Relaxed surfaces of CsZr8Si8Sb4Te4 (Cmmm)

Miller indices refer to the conventional cell with roughly a = 5.2 Å, b = 43.4 Å, c = 5.2 Å. A slab's termination, or an adsorbate's site, needn't be the most stable one. Unless it was free, the lattice is the bulk crystal's, which may come from another functional.

A (010) slab (2 Cs, 8 Sb, 16 Si, 8 Te and 16 Zr atoms), relaxed in r2SCAN+rVV10:
50
Lattice="7.4319 0 0 0 7.4319 0 0 0 37.8211" pbc="T T F"
Cs 0.001 0.001 8.462
Te 1.86 1.86 11.08
Te 5.572 1.86 11.079
Te 1.86 5.572 11.079
Te 5.572 5.572 11.08
Zr 0 0 12.496
Zr 3.716 0 12.459
Zr 0 3.716 12.459
Zr 3.716 3.716 12.461
Si 1.863 0 14.584
Si 5.57 0 14.583
Si 0 1.863 14.584
Si 3.716 1.858 14.577
Si 1.858 3.716 14.577
Si 5.574 3.716 14.577
Si 0 5.57 14.583
Si 3.716 5.574 14.577
Zr 1.859 1.859 16.683
Zr 5.573 1.859 16.682
Zr 1.859 5.573 16.682
Zr 5.573 5.573 16.682
Sb 0 0 17.972
Sb 3.716 0 17.974
Sb 0 3.716 17.974
Sb 3.716 3.716 17.974
Sb 1.858 1.858 19.847
Sb 5.574 1.858 19.847
Sb 1.858 5.574 19.847
Sb 5.574 5.574 19.849
Zr 0.001 0.001 21.139
Zr 3.715 0.001 21.139
Zr 0.001 3.715 21.139
Zr 3.715 3.715 21.138
Si 1.858 0 23.244
Si 5.574 0.004 23.238
Si 0 1.858 23.244
Si 3.716 1.858 23.244
Si 1.858 3.716 23.244
Si 5.574 3.711 23.238
Si 0.004 5.574 23.238
Si 3.711 5.574 23.238
Zr 5.574 5.574 25.325
Zr 1.858 1.858 25.36
Zr 5.574 1.858 25.362
Zr 1.858 5.574 25.362
Te 0.002 0.002 26.741
Te 3.714 0.002 26.742
Te 0.002 3.714 26.742
Te 3.714 3.714 26.741
Cs 5.573 5.573 29.359

A (151) slab (4 Cs, 16 Sb, 32 Si, 16 Te and 32 Zr atoms), relaxed in r2SCAN+rVV10 with the first 41 atoms held:
100
Lattice="7.4319 0 0 1.8579 23.3671 0 0 0 30.0934" pbc="T T F"
Sb 3.716 16.362 12.633
Sb 7.432 16.362 12.633
Te 1.858 2.514 12.708
Te 5.574 2.515 12.708
Si 3.716 12.513 12.993
Si 7.432 12.515 12.988
Si 3.713 21.933 13.022
Si 7.434 21.933 13.022
Zr 1.858 14.442 13.826
Zr 5.574 14.442 13.826
Zr 3.716 0.493 13.857
Zr 7.432 0.513 13.865
Zr 3.716 9.828 13.852
Zr 7.432 9.848 13.86
Zr 3.716 19.266 13.891
Zr 7.432 19.266 13.891
Si 1.86 11.776 14.695
Si 5.571 11.776 14.695
Si 1.858 21.195 14.724
Si 5.574 21.193 14.729
Te 1.858 7.827 15.009
Te 5.574 7.827 15.009
Sb 1.858 17.347 15.084
Sb 5.574 17.346 15.084
Cs 3.716 4.432 15.563
Sb 3.716 14.885 16.043
Sb 7.432 14.884 16.042
Te 1.858 1.037 16.117
Te 5.574 1.037 16.117
Si 3.716 11.038 16.398
Si 7.432 11.036 16.403
Si 3.718 20.455 16.431
Si 7.429 20.455 16.431
Zr 1.858 12.965 17.236
Zr 5.574 12.965 17.236
Zr 3.716 8.371 17.27
Zr 7.432 8.351 17.261
Zr 3.716 17.789 17.301
Zr 7.432 17.789 17.301
Zr 1.858 22.383 17.266
Zr 5.574 22.403 17.275
Te 1.903 10.906 8.228
Sb 1.855 22.351 8.249
Cs 3.521 7.117 8.571
Te 1.832 3.778 9.059
Te 5.564 3.819 9.093
Sb 3.709 18.042 9.172
Sb 7.427 18.042 9.171
Si 3.698 13.95 9.85
Si 7.455 13.938 9.836
Si 1.823 0.066 9.899
Si 5.6 0.067 9.895
Zr 7.425 2.03 10.426
Zr 3.711 2.087 10.43
Zr 5.575 15.945 10.384
Zr 1.856 15.959 10.393
Zr 3.612 11.333 10.468
Zr 7.552 11.319 10.453
Zr 3.63 20.816 10.464
Zr 7.517 20.817 10.464
Si 5.581 13.245 11.235
Si 1.857 13.273 11.332
Si 5.573 22.626 11.311
Te 5.573 9.343 11.42
Si 1.856 22.692 11.447
Sb 5.575 18.843 11.499
Sb 1.86 18.831 11.565
Te 1.863 9.253 11.659
Cs 7.378 5.889 11.904
Si 5.571 19.719 18.047
Si 1.853 10.31 18.069
Si 5.581 10.318 18.061
Si 1.86 19.715 18.051
Te 5.581 6.36 18.401
Te 1.865 6.275 18.624
Sb 1.856 15.904 18.567
Sb 5.575 15.897 18.567
Cs 7.237 2.946 19.346
Sb 7.444 13.438 19.373
Sb 3.7 13.452 19.612
Te 3.714 22.928 19.635
Te 7.422 22.911 19.636
Si 3.708 9.608 19.808
Si 7.441 9.609 19.762
Si 3.712 18.921 19.817
Si 7.429 18.918 19.828
Zr 1.857 20.846 20.462
Zr 5.567 20.84 20.468
Zr 3.863 7.022 20.644
Zr 1.812 11.49 20.62
Zr 5.622 11.553 20.579
Zr 7.314 7.052 20.661
Zr 7.432 16.319 20.739
Zr 3.712 16.36 20.707
Si 5.577 9.012 21.29
Si 1.852 18.321 21.343
Si 5.574 18.308 21.346
Si 1.884 8.936 21.39
Sb 7.457 13.58 22.13
Te 5.625 5.305 22.155

A (001) slab (2 Cs, 8 Sb, 16 Si, 8 Te and 16 Zr atoms), relaxed in r2SCAN+rVV10 with the first 21 atoms held:
50
Lattice="5.2551 0 0 -2.6276 21.4411 0 0 0 26.8903" pbc="T T F"
Cs 0 0 12.13
Te 2.628 2.895 12.13
Zr 0 4.293 12.13
Zr 2.628 8.494 12.13
Sb 0 9.781 12.13
Sb 2.628 11.66 12.13
Zr 0 12.947 12.13
Zr 2.628 17.148 12.13
Te 0 18.546 12.13
Si 1.316 6.393 13.445
Si 3.94 6.393 13.445
Si -1.312 15.048 13.445
Si 1.312 15.048 13.445
Te 0 2.895 14.757
Zr 2.628 4.271 14.757
Zr 0 8.494 14.757
Sb 2.628 9.782 14.757
Sb 0 11.659 14.757
Zr 2.628 12.947 14.757
Zr 0 17.17 14.757
Te 2.628 18.546 14.757
Si 2.627 7.007 9.056
Sb 2.628 9.587 9.142
Sb 0 11.854 9.142
Si 0 14.434 9.056
Te 0 3.211 9.226
Te 2.628 18.23 9.226
Zr 0 8.337 9.64
Zr 2.627 13.104 9.64
Zr 2.627 4.401 9.65
Zr 0 17.04 9.65
Si 1.255 6.376 10.999
Si 4 6.376 10.999
Si -1.373 15.065 10.999
Si 1.373 15.065 10.999
Si 1.378 6.372 15.888
Si 3.877 6.372 15.888
Si -1.25 15.07 15.888
Si 1.25 15.07 15.888
Zr 0 4.427 17.241
Zr 2.628 8.333 17.246
Zr 0 13.108 17.246
Zr 2.628 17.014 17.241
Cs 0 0 17.352
Te 2.628 3.17 17.713
Sb 0 9.594 17.737
Sb 2.628 11.847 17.737
Te 0 18.271 17.713
Si 0 7.013 17.832
Si 2.627 14.428 17.832

A (021) slab (3 Cs, 12 Sb, 24 Si, 12 Te and 24 Zr atoms), relaxed in r2SCAN+rVV10:
75
Lattice="5.2551 0 0 -2.6276 22.0757 0 0 0 31.2451" pbc="T T F"
Sb 0 7.06 7.881
Si -1.309 15.005 8.527
Si 1.309 15.005 8.527
Te 2.628 18.47 8.512
Zr 2.628 7.83 8.737
Sb 0 12.59 9.089
Zr 0 17.267 9.072
Te 2.628 3.194 9.322
Zr 0 4.442 9.574
Cs 0 0.008 10.133
Zr 2.628 13.226 10.09
Sb 2.628 10.112 10.44
Si 1.297 6.523 10.627
Si 3.958 6.523 10.627
Si -1.31 15.594 10.878
Si 1.31 15.594 10.878
Zr 0 8.847 11.081
Te 0 19.336 11.173
Zr 2.628 17.947 11.497
Zr 2.628 4.696 12.135
Te 0 3.371 12.311
Zr 0 13.793 12.501
Sb 2.628 12.569 12.854
Si 1.308 7.134 12.967
Si 3.947 7.134 12.967
Sb 0 10.771 13.233
Si -1.309 16.195 13.344
Si 1.309 16.195 13.344
Zr 2.628 9.503 13.567
Te 2.628 19.925 13.707
Zr 0 18.575 14.05
Zr 0 5.393 14.663
Te 2.628 3.997 14.977
Zr 2.628 14.44 15.112
Si 1.327 7.768 15.425
Si 3.928 7.768 15.425
Sb 0 13.228 15.377
Cs 0 1.251 15.623
Si -1.301 16.81 15.82
Si 1.301 16.81 15.82
Sb 2.628 11.349 15.868
Zr 0 10.138 16.133
Te 0 20.581 16.268
Zr 2.628 19.185 16.582
Zr 2.628 6.003 17.195
Te 0 4.653 17.538
Zr 0 15.075 17.678
Si 1.318 8.382 17.901
Si 3.937 8.382 17.901
Sb 2.628 13.807 18.012
Si -1.32 17.443 18.278
Si 1.32 17.443 18.278
Sb 0 12.009 18.391
Zr 2.628 10.785 18.744
Te 2.628 21.206 18.934
Zr 0 19.881 19.11
Zr 0 6.63 19.748
Te 2.628 5.242 20.072
Zr 2.628 15.731 20.164
Si 1.317 8.984 20.367
Si 3.938 8.984 20.367
Si -1.331 18.055 20.618
Si 1.331 18.055 20.618
Sb 0 14.466 20.806
Cs 0 2.494 21.112
Zr 0 11.352 21.155
Zr 2.628 20.136 21.671
Te 0 21.384 21.923
Zr 2.628 7.311 22.173
Sb 2.628 11.987 22.156
Zr 0 16.748 22.508
Te 0 6.108 22.733
Si 1.319 9.572 22.718
Si 3.936 9.572 22.718
Sb 2.628 17.518 23.365

A (171) slab (4 Cs, 16 Sb, 32 Si, 16 Te and 32 Zr atoms), relaxed in r2SCAN+rVV10 with the first 38 atoms held:
100
Lattice="7.4319 0 0 -1.858 25.0773 0 0 0 28.8157" pbc="T T F"
Zr 1.858 19.789 12.459
Zr 5.574 19.79 12.459
Si 1.86 2.243 12.681
Si 5.571 2.243 12.681
Te 1.858 13.075 12.732
Te 5.574 13.075 12.732
Cs 3.716 9.636 12.819
Te 1.858 6.197 12.907
Te 5.574 6.197 12.907
Si 1.86 17.029 12.958
Si 5.571 17.029 12.958
Zr 0 24.56 13.179
Zr 3.716 24.56 13.18
Zr 0 4.038 13.77
Zr 3.716 4.057 13.781
Sb 1.858 22.496 14.101
Sb 5.574 22.495 14.1
Si 0 1.278 14.271
Si 3.716 1.28 14.267
Si 0 16.064 14.549
Si 3.716 16.067 14.544
Sb 0 19.926 14.715
Sb 3.716 19.927 14.715
Zr 0 13.287 15.034
Zr 3.716 13.306 15.046
Zr 1.858 17.862 15.636
Zr 5.574 17.862 15.636
Si 1.855 0.315 15.858
Si 5.576 0.315 15.858
Te 1.858 11.147 15.909
Te 5.574 11.147 15.909
Cs 0 7.709 15.996
Te 1.858 4.27 16.084
Te 5.574 4.27 16.084
Si 1.855 15.102 16.135
Si 5.576 15.102 16.135
Zr 0 22.633 16.357
Zr 3.716 22.632 16.357
Sb 0 24.013 8.323
Sb 3.714 24.013 8.323
Si 0 19.764 8.399
Si 3.716 19.762 8.398
Zr 0 17.172 8.898
Zr 3.716 17.17 8.897
Zr 1.858 21.754 9.222
Zr 5.573 21.754 9.221
Te 1.855 14.988 9.426
Te 5.577 14.988 9.426
Te 1.875 7.959 9.533
Te 5.558 7.957 9.531
Cs 0 11.233 9.53
Si 1.855 4.088 9.696
Si 5.577 4.089 9.696
Si 1.858 18.989 9.806
Si 5.573 18.989 9.806
Zr 1.856 1.46 10.005
Zr 5.575 1.46 10.005
Zr 0 6.048 10.611
Zr 3.716 6.018 10.595
Sb 1.858 24.436 10.786
Sb 5.574 24.436 10.787
Si 0 3.23 11.107
Si 3.716 3.224 11.111
Si 0 17.975 11.465
Si 3.716 17.973 11.463
Sb 0 21.819 11.468
Sb 3.716 21.819 11.468
Zr 0 15.231 11.833
Zr 3.716 15.22 11.828
Zr 0 2.125 16.988
Zr 3.716 2.113 16.982
Sb 1.858 20.603 17.348
Sb 5.574 20.603 17.348
Si 1.857 24.447 17.351
Si 5.573 24.449 17.352
Si 0 14.12 17.705
Si 3.716 14.115 17.709
Sb 0 17.986 18.029
Sb 3.716 17.986 18.029
Zr 0 11.326 18.221
Zr 3.716 11.297 18.204
Zr 1.859 15.885 18.81
Zr 5.572 15.884 18.811
Si 0 23.433 19.009
Si 3.717 23.433 19.009
Si 1.861 13.256 19.119
Si 5.571 13.256 19.119
Cs 3.716 6.112 19.286
Te 1.841 9.386 19.283
Te 5.59 9.387 19.285
Te 1.861 2.357 19.39
Te 5.571 2.357 19.39
Zr -0.001 20.668 19.594
Zr 3.716 20.668 19.594
Zr 0 0.175 19.918
Zr 3.716 0.173 19.918
Si 1.858 22.658 20.417
Si 5.574 22.66 20.417
Sb 1.858 18.409 20.493
Sb 5.575 18.409 20.493

A (130) slab (3 Cs, 12 Sb, 24 Si, 12 Te and 24 Zr atoms), relaxed in r2SCAN+rVV10:
75
Lattice="5.2552 0 0 0 22.8442 0 0 0 30.2471" pbc="T T F"
Zr 2.628 13.324 8.304
Sb 0 14.605 8.323
Te 2.628 0.421 8.516
Te 0 7.427 8.595
Sb 2.628 17.272 8.805
Si 1.409 10.935 8.903
Si 3.846 10.935 8.903
Zr 0 22.183 8.979
Zr 2.628 8.572 9.273
Si 1.331 19.891 9.454
Si 3.924 19.891 9.454
Cs 0 3.69 9.796
Zr 0 17.515 9.802
Zr 0 12.565 10.598
Sb 2.628 13.775 11.088
Te 2.628 6.324 11.155
Si 1.313 10.091 11.222
Si 3.942 10.091 11.222
Zr 2.628 21.51 11.236
Zr 0 7.656 11.595
Te 0 0.1 11.678
Sb 0 15.451 11.726
Si 1.269 19.1 11.79
Si 3.986 19.1 11.79
Zr 2.628 16.707 12.116
Zr 2.628 11.641 13.134
Te 0 5.43 13.577
Si 1.309 9.179 13.629
Si 3.946 9.179 13.629
Sb 0 12.797 13.574
Zr 0 20.636 13.716
Zr 2.628 6.728 14.091
Sb 2.628 14.607 14.21
Si 1.334 18.193 14.187
Si 3.921 18.193 14.187
Te 2.628 21.964 14.162
Zr 0 15.775 14.641
Cs 0 1.813 15.124
Zr 0 10.696 15.606
Sb 2.628 11.864 16.037
Te 2.628 4.506 16.085
Si 1.334 8.278 16.06
Si 3.921 8.278 16.06
Zr 2.628 19.743 16.156
Zr 0 5.835 16.531
Si 1.309 17.292 16.618
Si 3.946 17.292 16.618
Sb 0 13.674 16.673
Te 0 21.041 16.67
Zr 2.628 14.83 17.114
Zr 2.628 9.763 18.131
Si 1.269 7.371 18.457
Si 3.986 7.371 18.457
Sb 0 11.019 18.521
Te 0 3.527 18.569
Zr 0 18.815 18.652
Zr 2.628 4.961 19.011
Si 1.313 16.38 19.025
Si 3.942 16.38 19.025
Te 2.628 20.147 19.092
Sb 2.628 12.696 19.159
Zr 0 13.906 19.649
Zr 0 8.956 20.445
Cs 0 22.781 20.451
Si 1.331 6.58 20.793
Si 3.924 6.58 20.793
Zr 2.628 17.899 20.974
Zr 0 4.288 21.268
Si 1.409 15.535 21.344
Si 3.846 15.535 21.344
Sb 2.628 9.198 21.442
Te 2.628 3.205 21.731
Te 0 19.044 21.652
Sb 0 11.866 21.924
Zr 2.628 13.146 21.943

A (110) slab (2 Cs, 8 Sb, 16 Si, 8 Te and 16 Zr atoms), relaxed in r2SCAN+rVV10 with the first 22 atoms held:
50
Lattice="5.2552 0 0 0 21.6015 0 0 0 26.108" pbc="T T F"
Zr 0 4.261 10.968
Si 1.316 15.096 10.974
Si 3.94 15.096 10.974
Zr 2.628 8.431 11.479
Sb 0 9.709 11.636
Sb 2.628 11.573 11.864
Zr 0 12.851 12.021
Si 1.316 6.186 12.529
Si 3.94 6.186 12.529
Zr 2.628 17.043 12.535
Te 0 18.409 12.702
Te 0 2.554 13.406
Zr 2.628 3.919 13.573
Si 1.316 14.776 13.579
Si 3.94 14.776 13.579
Zr 0 8.112 14.087
Sb 2.628 9.39 14.244
Sb 0 11.254 14.472
Zr 2.628 12.531 14.629
Si 1.316 5.867 15.134
Si 3.94 5.867 15.134
Zr 0 16.701 15.14
Te 0 3.883 7.79
Sb 0 12.981 8.137
Zr 2.628 4.63 8.614
Si 1.332 15.357 8.572
Si 3.923 15.357 8.572
Sb 2.628 9.976 8.737
Zr 0 8.714 8.991
Zr 2.628 13.077 9.468
Zr 0 17.263 9.93
Te 2.628 18.642 9.883
Si 1.313 6.505 10.008
Si 3.942 6.505 10.008
Cs 0 21.562 10.278
Te 2.628 2.809 10.76
Te 2.628 18.153 15.348
Cs 0 21.002 15.83
Si 1.313 14.457 16.1
Si 3.942 14.457 16.1
Te 2.628 2.32 16.225
Zr 0 3.699 16.178
Zr 2.628 7.885 16.64
Zr 0 12.248 17.117
Sb 2.628 10.986 17.371
Si 1.332 5.605 17.536
Si 3.923 5.605 17.536
Zr 2.628 16.332 17.494
Sb 0 7.981 17.971
Te 0 17.079 18.318

A (131) slab (3 Cs, 12 Sb, 24 Si, 12 Te and 24 Zr atoms), relaxed in r2SCAN+rVV10 with the first 29 atoms held:
75
Lattice="7.4319 0 0 -1.858 22.1537 0 0 0 28.6258" pbc="T T F"
Si 1.861 6.188 12.325
Si 5.571 6.188 12.325
Si -0.003 15.031 12.704
Si 3.718 15.031 12.704
Te 1.858 2.334 13.243
Te 5.574 2.334 13.243
Sb 0 9.467 13.178
Sb 3.716 9.467 13.178
Zr 1.858 17.064 13.233
Zr 5.574 17.085 13.238
Zr 0 12.53 13.974
Zr 3.716 12.53 13.974
Si 0 5.719 14.126
Si 3.716 5.721 14.121
Cs 1.858 21.219 14.313
Si 1.858 14.563 14.505
Si 5.574 14.564 14.5
Zr 1.858 7.754 14.652
Zr 5.574 7.754 14.652
Zr 0 3.198 15.387
Zr 3.716 3.22 15.393
Sb 1.858 10.817 15.448
Sb 5.574 10.817 15.448
Te 0 17.95 15.383
Te 3.716 17.95 15.383
Si 1.855 5.253 15.921
Si 5.576 5.253 15.922
Si 0.003 14.096 16.301
Si 3.713 14.096 16.301
Te -0.001 17.703 7.51
Te 3.714 19.669 8.166
Cs -0.091 21.836 8.749
Si 0.001 15.908 9.33
Si 3.718 15.907 9.312
Sb -0.005 10.607 9.474
Sb 3.729 10.603 9.481
Te 1.855 3.494 9.646
Zr 1.957 17.974 9.731
Zr 5.473 17.974 9.727
Zr -0.004 13.458 10.377
Zr 3.719 13.48 10.402
Si 0.007 6.643 10.792
Si 3.71 6.643 10.787
Si 1.883 15.518 10.922
Si 5.55 15.521 10.924
Zr 1.86 8.717 11.031
Zr 5.573 8.706 11.037
Sb 1.862 11.725 11.748
Te 0.001 18.965 11.678
Zr 0.079 4.155 11.816
Zr 3.639 4.152 11.818
Sb 5.568 11.724 11.752
Te 3.72 18.946 11.907
Zr 1.857 16.078 16.677
Zr 5.573 16.068 16.662
Te 1.854 1.4 16.809
Sb -0.015 8.562 16.886
Sb 3.73 8.564 16.884
Te 5.571 1.331 17.044
Zr 0 11.58 17.591
Zr 3.716 11.58 17.598
Si -0.013 4.795 17.706
Si 3.725 4.785 17.715
Si 1.856 13.731 17.883
Si 5.576 13.734 17.884
Zr 1.859 6.838 18.22
Cs -1.578 20.358 18.152
Zr 5.569 6.784 18.273
Zr 0.116 2.392 18.949
Zr 3.573 2.355 18.944
Sb 1.857 9.714 19.136
Sb 5.574 9.695 19.13
Si 1.857 4.421 19.293
Si 5.558 4.346 19.397
Te 1.809 0.833 20.653
